Relaxed crystal structures

Ba3RhAs3 (P63/mmc), relaxed in r2SCAN:
{"group": "P6_3/mmc", "cell": {"a": 10.844, "c": 4.86}, "sites": [["Ba", "6h", 0.7963, 0.5926, 0.25], ["Rh", "2c", "1/3", "2/3", 0.25], ["As", "6h", 0.4631, 0.9262, 0.25]]}

Ba3RhAs3 (Cmce), relaxed in r2SCAN:
{"group": "Cmce", "cell": {"a": 19.967, "b": 6.87, "c": 12.998}, "sites": [["Ba", "16g", 0.176, 0.3164, 0.1261], ["Ba", "8f", 0, 0.165, 0.3243], ["Rh", "8d", 0.0694, 0, 0], ["As", "16g", 0.3477, 0.3339, 0.1176], ["As", "8f", 0, 0.2489, 0.0686]]}

Ba3RhAs3 (Pnma), relaxed in r2SCAN:
{"group": "Pnma", "cell": {"a": 13.56, "b": 4.58, "c": 14.052}, "sites": [["Ba", "4c", 0.281, 0.25, 0.2908], ["Ba", "4c", 0.5883, 0.25, 0.399], ["Ba", "4c", 0.3721, 0.25, 0.9827], ["Rh", "4c", 0.5508, 0.25, 0.8001], ["As", "4c", 0.5793, 0.25, 0.6263], ["As", "4c", 0.7134, 0.25, 0.8793], ["As", "4c", 0.0108, 0.25, 0.3292]]}

Ba3RhAs3 (C2/m), relaxed in r2SCAN:
{"group": "C2/m", "cell": {"a": 19.691, "b": 4.82, "c": 8.808, "beta": 102.88}, "sites": [["Ba", "2a", 0, 0, 0], ["Ba", "2c", 0, 0, 0.5], ["Ba", "4i", 0.1773, 0, 0.3394], ["Ba", "4i", 0.1795, 0, 0.8371], ["Rh", "4i", 0.0713, 0.5, 0.2836], ["As", "4i", 0.0569, 0.5, 0.7783], ["As", "4i", 0.1373, 0.5, 0.0698], ["As", "4i", 0.136, 0.5, 0.5652]]}

Ba3RhAs3 (P-1), no spin, relaxed in r2SCAN:
{"group": "P-1", "cell": {"a": 10.132, "b": 4.819, "c": 8.811, "alpha": 90.01, "beta": 102.51, "gamma": 76.36}, "sites": [["Ba", "1a", 0, 0, 0], ["Ba", "1b", 0, 0, 0.5], ["Ba", "2i", 0.3546, 0.8219, 0.3393], ["Ba", "2i", 0.3591, 0.8212, 0.8369], ["Rh", "2i", 0.1426, 0.4325, 0.2834], ["As", "2i", 0.1138, 0.447, 0.7782], ["As", "2i", 0.2746, 0.3608, 0.0697], ["As", "2i", 0.2719, 0.3622, 0.5652]]}

Ba3RhAs3 (Cmcm), relaxed in r2SCAN:
{"group": "Cmcm", "cell": {"a": 5.488, "b": 25.42, "c": 6.107}, "sites": [["Ba", "4c", 0, 0.1914, 0.25], ["Ba", "4c", 0, 0.5467, 0.25], ["Ba", "4c", 0, 0.3393, 0.25], ["Rh", "4c", 0, 1.0011, 0.25], ["As", "8f", 0, 0.0799, -0.0219], ["As", "4c", 0, 0.7518, 0.25]]}

Ba3RhAs3 (P21/m), no spin, relaxed in r2SCAN:
{"group": "P2_1/m", "cell": {"a": 6.976, "b": 5.805, "c": 12.29, "beta": 116.7}, "sites": [["Ba", "2e", 0.4703, 0.25, 0.1179], ["Ba", "2e", 0.6222, 0.25, 0.689], ["Ba", "2e", 0.1018, 0.25, 0.4053], ["Rh", "2e", 0.9686, 0.25, -0.0007], ["As", "4f", 0.0963, 0.018, 0.8671], ["As", "2e", 0.6458, 0.25, 0.4235]]}

Ba3RhAs3 (C2/m), relaxed in r2SCAN:
{"group": "C2/m", "cell": {"a": 12.595, "b": 55.469, "c": 8.891, "beta": 134.94}, "sites": [["Ba", "2c", 0, 0, 0.5], ["Ba", "2d", 0, 0.5, 0.5], ["Ba", "8j", 0.3364, 0.0445, 0.6665], ["Ba", "8j", 0.8361, 0.0442, 0.0064], ["Ba", "8j", 0.354, 0.1087, 0.1952], ["Ba", "8j", 0.8489, 0.1088, 0.5021], ["Ba", "4g", 0, 0.1447, 0], ["Ba", "4g", 0, 0.648, 0], ["Ba", "8j", 0.3369, 0.1874, 0.2053], ["Ba", "8j", 0.8683, 0.1874, 0.5313], ["Rh", "8j", 0.0988, 0.2476, 0.9015], ["Rh", "8j", 0.1974, 0.2476, 0.2963], ["Rh", "4h", 0, 0.25, 0.5], ["As", "4i", 0.601, 0, -0.0011], ["As", "4i", 0.8988, 0, 0.7964], ["As", "4h", 0, 0.0589, 0.5], ["As", "4h", 0, 0.5589, 0.5], ["As", "4g", 0, 0.0891, 0], ["As", "4g", 0, 0.5907, 0], ["As", "8j", 0.6569, 0.1511, 0.499], ["As", "8j", 0.842, 0.1511, 0.1853], ["As", "4g", 0, 0.2206, 0], ["As", "8j", 0.2079, 0.2262, 0.806], ["As", "8j", 0.4019, 0.2262, 0.61]]}

Ba3RhAs3 (C2/m), no spin, relaxed in r2SCAN:
{"group": "C2/m", "cell": {"a": 12.275, "b": 55.912, "c": 8.791, "beta": 133.57}, "sites": [["Ba", "2c", 0, 0, 0.5], ["Ba", "2d", 0, 0.5, 0.5], ["Ba", "8j", 0.3396, 0.0445, 0.6727], ["Ba", "8j", 0.8351, 0.0437, 0.006], ["Ba", "8j", 0.3402, 0.106, 0.1753], ["Ba", "8j", 0.846, 0.1079, 0.5056], ["Ba", "4g", 0, 0.1452, 0], ["Ba", "4g", 0, 0.6471, 0], ["Ba", "8j", 0.3215, 0.1911, 0.1809], ["Ba", "8j", 0.8625, 0.189, 0.5313], ["Rh", "8j", 0.0988, 0.2473, 0.9038], ["Rh", "8j", 0.1964, 0.2462, 0.2969], ["Rh", "4h", 0, 0.2496, 0.5], ["As", "4i", 0.6043, 0, 0.0006], ["As", "4i", 0.9014, 0, 0.7989], ["As", "4h", 0, 0.0597, 0.5], ["As", "4h", 0, 0.5585, 0.5], ["As", "4g", 0, 0.0899, 0], ["As", "4g", 0, 0.5903, 0], ["As", "8j", 0.604, 0.1489, 0.4944], ["As", "8j", 0.8463, 0.151, 0.1954], ["As", "4g", 0, 0.2186, 0], ["As", "8j", 0.2091, 0.2267, 0.8023], ["As", "8j", 0.4037, 0.2262, 0.6139]]}

Ba3RhAs3 (P63), relaxed in r2SCAN:
{"group": "P6_3", "cell": {"a": 9.377, "c": 6.625}, "sites": [["Ba", "6c", 0.3816, 0.2871, 0.25], ["Rh", "2b", "1/3", "2/3", 0.2667], ["As", "6c", 0.1053, 0.4018, 0.2519]]}

Ba3RhAs3 (F-43m), relaxed in r2SCAN:
{"group": "F-43m", "cell": {"a": 15.739}, "sites": [["Ba", "24f", 0.2732, 0, 0], ["Ba", "24g", 0.9876, 0.25, 0.25], ["Rh", "16e", 0.0672, 0.0672, 0.0672], ["As", "16e", 0.9151, 0.9151, 0.9151], ["As", "16e", 0.1544, 0.1544, 0.1544], ["As", "16e", 0.6232, 0.6232, 0.6232]]}

Ba3RhAs3 (Cmme), relaxed in r2SCAN:
{"group": "Cmme", "cell": {"a": 6.469, "b": 21.166, "c": 6.796}, "sites": [["Ba", "4g", 0, 0.25, 0.2236], ["Ba", "8m", 0, 0.0985, 0.6925], ["Rh", "4a", 0.25, 0, 0], ["As", "4g", 0, 0.25, 0.7241], ["As", "8m", 0, 0.0627, 0.1885]]}

Ba3RhAs3 (C2/m), relaxed in r2SCAN:
{"group": "C2/m", "cell": {"a": 11.843, "b": 4.458, "c": 16.091, "beta": 90.99}, "sites": [["Ba", "4i", 0.0672, 0, 0.3871], ["Ba", "4i", 0.1099, 0, 0.0726], ["Ba", "4i", 0.1754, 0, 0.7602], ["Rh", "4i", 0.226, 0, 0.5512], ["As", "4i", 0.35, 0, 0.4299], ["As", "4i", 0.3912, 0, 0.0991], ["As", "4i", 0.4625, 0, 0.7852]]}
